Relaxed crystal structures

PbZrO3 (Amm2), relaxed in HSE06:
{"group": "Amm2", "cell": {"a": 4.128, "b": 5.878, "c": 6.018}, "sites": [["Pb", "2a", 0, 0, 0], ["Zr", "2b", 0.5, 0, 0.4384], ["O", "2a", 0, 0, 0.3871], ["O", "4e", 0.5, 0.2348, 0.1492]]}

LaScO3 (R-3c), relaxed in HSE06:
{"group": "R-3c", "cell": {"a": 5.752, "c": 13.847}, "sites": [["La", "6a", 0, 0, 0.25], ["Sc", "6b", 0, 0, 0], ["O", "18e", 0.409, 0, 0.25]]}
